Relaxed structures from a DFT study of CH3CHC adsorbed on Si-terminated HfSi(210) (axes b < c < a)

They can include metastable forms and reference structures, such as a clean host or a free molecule. Learned potentials proposed many of the starting structures, and made any amorphous part.

A slab (C3H4Hf24Si24), relaxed in rev-vdW-DF2 with the first 20 atoms held:
55
Lattice="11.48 0 0 -4.7718 9.3161 0 0 0 22.5" pbc="T T F"
Si 0.788 1.233 6
Si 4.815 4.577 6
Si -1.598 5.891 6
Si 2.429 9.235 6
Hf 9.566 1.217 6.156
Hf 3.223 2.393 6.156
Hf 7.18 5.875 6.156
Hf 0.837 7.051 6.156
Hf 6.514 2.595 6.669
Hf 0.172 3.771 6.669
Hf 4.129 7.253 6.669
Hf -2.214 8.428 6.669
Si 4.923 0.411 6.825
Si 8.95 3.754 6.825
Si 2.537 5.069 6.825
Si 6.564 8.412 6.825
Si 2.329 3.303 8.543
Si 7.395 4.618 8.543
Si -0.057 7.961 8.543
Si 5.009 9.276 8.543
Hf 0.751 1.105 8.749
Hf 4.685 4.62 8.744
Hf -1.643 5.761 8.759
Hf 2.302 9.27 8.76
Hf 9.177 2.489 9.247
Hf 1.637 5.999 9.24
Hf 6.792 7.143 9.248
Hf 4.022 1.327 9.273
Si 0.086 3.752 9.338
Si 6.445 2.526 9.362
Si 4.063 7.182 9.353
Si -2.301 8.407 9.363
Hf 2.25 3.296 11.238
Hf 7.396 4.535 11.183
Hf -0.133 7.951 11.178
Hf 4.988 9.172 11.181
Si -0.189 2.074 11.26
Si 4.994 3.329 11.283
Si -2.523 6.721 11.373
Si 2.574 7.962 11.357
Hf 6.806 1.24 11.622
Hf -0.778 4.736 11.618
Hf 4.37 5.884 11.611
Hf 1.619 0.104 11.69
Si 4.154 1.112 12.132
Si 9.058 2.555 12.069
Si 1.623 5.823 12.056
Si 6.659 7.192 12.063
C 2.552 1.69 12.947
C 2.342 2.652 13.909
H 1.302 2.832 14.226
H 4.383 3.237 14.34
C 3.379 3.294 14.785
H 3.139 4.346 15
H 3.407 2.769 15.758

A slab (C3H4Hf24Si24), relaxed in rev-vdW-DF2 with the first 20 atoms held:
55
Lattice="11.48 0 0 -4.7718 9.3161 0 0 0 22.5" pbc="T T F"
Si 0.788 1.233 6
Si 4.815 4.577 6
Si -1.598 5.891 6
Si 2.429 9.235 6
Hf 9.566 1.217 6.156
Hf 3.223 2.393 6.156
Hf 7.18 5.875 6.156
Hf 0.837 7.051 6.156
Hf 6.514 2.595 6.669
Hf 0.172 3.771 6.669
Hf 4.129 7.253 6.669
Hf -2.214 8.428 6.669
Si 4.923 0.411 6.825
Si 8.95 3.754 6.825
Si 2.537 5.069 6.825
Si 6.564 8.412 6.825
Si 2.329 3.303 8.543
Si 7.395 4.618 8.543
Si -0.057 7.961 8.543
Si 5.009 9.276 8.543
Hf 4.685 4.621 8.75
Hf 2.304 9.284 8.739
Hf 0.744 1.102 8.753
Hf -1.648 5.769 8.765
Hf 4.025 1.338 9.239
Hf 1.646 5.994 9.236
Hf 6.794 7.141 9.248
Hf 9.165 2.485 9.27
Si 4.065 7.197 9.345
Si 6.445 2.533 9.373
Si 0.072 3.757 9.355
Si -2.31 8.417 9.354
Hf 2.26 3.355 11.177
Hf 7.343 4.563 11.182
Hf -0.153 8.003 11.177
Si -0.113 2.109 11.291
Si 2.543 7.954 11.258
Hf 4.96 9.224 11.253
Si 4.948 3.331 11.367
Si -2.542 6.751 11.354
Hf 1.586 0.106 11.624
Hf -0.76 4.799 11.626
Hf 4.361 5.914 11.607
Hf 6.775 1.254 11.714
Si 3.987 1.196 12.063
Si 9.076 2.709 12.089
Si 1.628 5.861 12.06
Si 6.644 7.227 12.055
C 8.591 1.099 12.976
C 9.374 0.442 13.905
H 10.344 0.859 14.211
H 3.208 8.159 14.332
C 4.099 8.635 14.768
H 4.873 7.871 14.938
H 3.817 9.033 15.76

A slab (C3H4Hf24Si24), relaxed in rev-vdW-DF2 with the first 20 atoms held:
55
Lattice="11.48 0 0 -4.7718 9.3161 0 0 0 22.5" pbc="T T F"
Si 0.788 1.233 6
Si 4.815 4.577 6
Si -1.598 5.891 6
Si 2.429 9.235 6
Hf 9.566 1.217 6.156
Hf 3.223 2.393 6.156
Hf 7.18 5.875 6.156
Hf 0.837 7.051 6.156
Hf 6.514 2.595 6.669
Hf 0.172 3.771 6.669
Hf 4.129 7.253 6.669
Hf -2.214 8.428 6.669
Si 4.923 0.411 6.825
Si 8.95 3.754 6.825
Si 2.537 5.069 6.825
Si 6.564 8.412 6.825
Si 2.329 3.303 8.543
Si 7.395 4.618 8.543
Si -0.057 7.961 8.543
Si 5.009 9.276 8.543
Hf -1.636 5.762 8.748
Hf 2.298 9.279 8.745
Hf 0.744 1.104 8.759
Hf 4.688 4.612 8.757
Hf 4.025 1.342 9.238
Hf 9.176 2.483 9.245
Hf 6.794 7.148 9.245
Hf 1.636 5.989 9.262
Si -2.298 8.411 9.341
Si 6.45 2.524 9.357
Si 0.081 3.751 9.369
Si 4.062 7.183 9.359
Hf 2.254 3.297 11.176
Hf 7.376 4.519 11.181
Hf -0.131 7.951 11.246
Hf 5.014 9.194 11.183
Si -2.566 6.734 11.261
Si 2.613 7.989 11.288
Si -0.138 2.07 11.373
Si 4.961 3.307 11.353
Hf 1.607 0.084 11.614
Hf 6.753 1.226 11.618
Hf 4.422 5.9 11.62
Hf -0.767 4.769 11.718
Si 4.008 1.171 12.05
Si 9.043 2.537 12.062
Si 1.764 5.782 12.09
Si 6.676 7.213 12.065
C 0.174 6.333 12.975
C 0.102 7.355 13.902
H 1.009 7.898 14.205
H -2.01 7.159 14.333
C -1.104 7.609 14.763
H -1.272 8.685 14.924
H -0.944 7.157 15.76

A slab (C3H4Hf24Si24), relaxed in rev-vdW-DF2 with the first 20 atoms held:
55
Lattice="11.48 0 0 -4.7718 9.3161 0 0 0 22.5" pbc="T T F"
Si 0.788 1.233 6
Si 4.815 4.577 6
Si -1.598 5.891 6
Si 2.429 9.235 6
Hf 9.566 1.217 6.156
Hf 3.223 2.393 6.156
Hf 7.18 5.875 6.156
Hf 0.837 7.051 6.156
Hf 6.514 2.595 6.669
Hf 0.172 3.771 6.669
Hf 4.129 7.253 6.669
Hf -2.214 8.428 6.669
Si 4.923 0.411 6.825
Si 8.95 3.754 6.825
Si 2.537 5.069 6.825
Si 6.564 8.412 6.825
Si 2.329 3.303 8.543
Si 7.395 4.618 8.543
Si -0.057 7.961 8.543
Si 5.009 9.276 8.543
Hf 4.691 4.628 8.74
Hf 2.298 9.279 8.749
Hf 0.737 1.11 8.768
Hf -1.643 5.762 8.751
Hf 4.03 1.334 9.237
Hf 1.64 5.997 9.241
Si 6.448 2.538 9.343
Hf 9.178 2.483 9.251
Hf 6.776 7.144 9.281
Si 0.075 3.758 9.35
Si 4.059 7.196 9.366
Si -2.316 8.412 9.358
Hf 2.227 3.345 11.178
Hf 7.344 4.56 11.246
Hf -0.129 8.011 11.177
Hf 4.953 9.221 11.184
Si 4.921 3.291 11.256
Si -2.503 6.764 11.287
Si -0.161 2.093 11.359
Si 2.556 7.994 11.368
Hf 1.622 0.14 11.628
Hf 6.741 1.259 11.612
Hf -0.799 4.766 11.617
Hf 4.382 5.917 11.687
Si 4.01 1.199 12.063
Si 9.024 2.573 12.061
Si 1.599 5.858 12.063
Si 6.682 7.373 12.131
C 6.209 5.738 12.949
C 6.864 5.002 13.913
H 6.394 4.058 14.234
H -2.944 6.31 14.343
C 7.995 5.461 14.787
H 8.705 4.647 14.996
H 7.59 5.789 15.762

A slab (C3H4Hf24Si24), relaxed in rev-vdW-DF2 with the first 20 atoms held:
55
Lattice="11.48 0 0 -4.7718 9.3161 0 0 0 22.5" pbc="T T F"
Si 0.788 1.233 6
Si 4.815 4.577 6
Si -1.598 5.891 6
Si 2.429 9.235 6
Hf 9.566 1.217 6.156
Hf 3.223 2.393 6.156
Hf 7.18 5.875 6.156
Hf 0.837 7.051 6.156
Hf 6.514 2.595 6.669
Hf 0.172 3.771 6.669
Hf 4.129 7.253 6.669
Hf -2.214 8.428 6.669
Si 4.923 0.411 6.825
Si 8.95 3.754 6.825
Si 2.537 5.069 6.825
Si 6.564 8.412 6.825
Si 2.329 3.303 8.543
Si 7.395 4.618 8.543
Si -0.057 7.961 8.543
Si 5.009 9.276 8.543
Hf 4.69 4.627 8.74
Hf 2.296 9.277 8.749
Hf 0.74 1.111 8.766
Hf -1.645 5.764 8.759
Hf 4.032 1.335 9.235
Hf 9.19 2.475 9.243
Hf 1.641 5.999 9.239
Si 6.452 2.533 9.347
Hf 6.787 7.141 9.26
Si 0.078 3.762 9.354
Si 4.065 7.188 9.376
Si -2.312 8.415 9.355
Hf 2.235 3.346 11.178
Si 4.93 3.298 11.231
Hf -0.133 8.008 11.181
Hf 4.96 9.23 11.174
Hf 7.346 4.556 11.261
Si -2.504 6.763 11.318
Si -0.153 2.095 11.357
Si 2.562 7.99 11.352
Hf 1.625 0.138 11.628
Hf 6.748 1.253 11.616
Hf -0.79 4.762 11.629
Hf 4.364 5.906 11.708
Si 4.015 1.201 12.059
Si 9.035 2.567 12.065
Si 1.614 5.851 12.065
Si 6.68 7.365 12.074
C 6.395 5.697 12.947
C 5.534 5.58 14.023
H 5.615 3.429 14.214
H 5.121 6.483 14.508
C 5.327 4.312 14.803
H 4.284 4.197 15.136
H 5.96 4.331 15.709
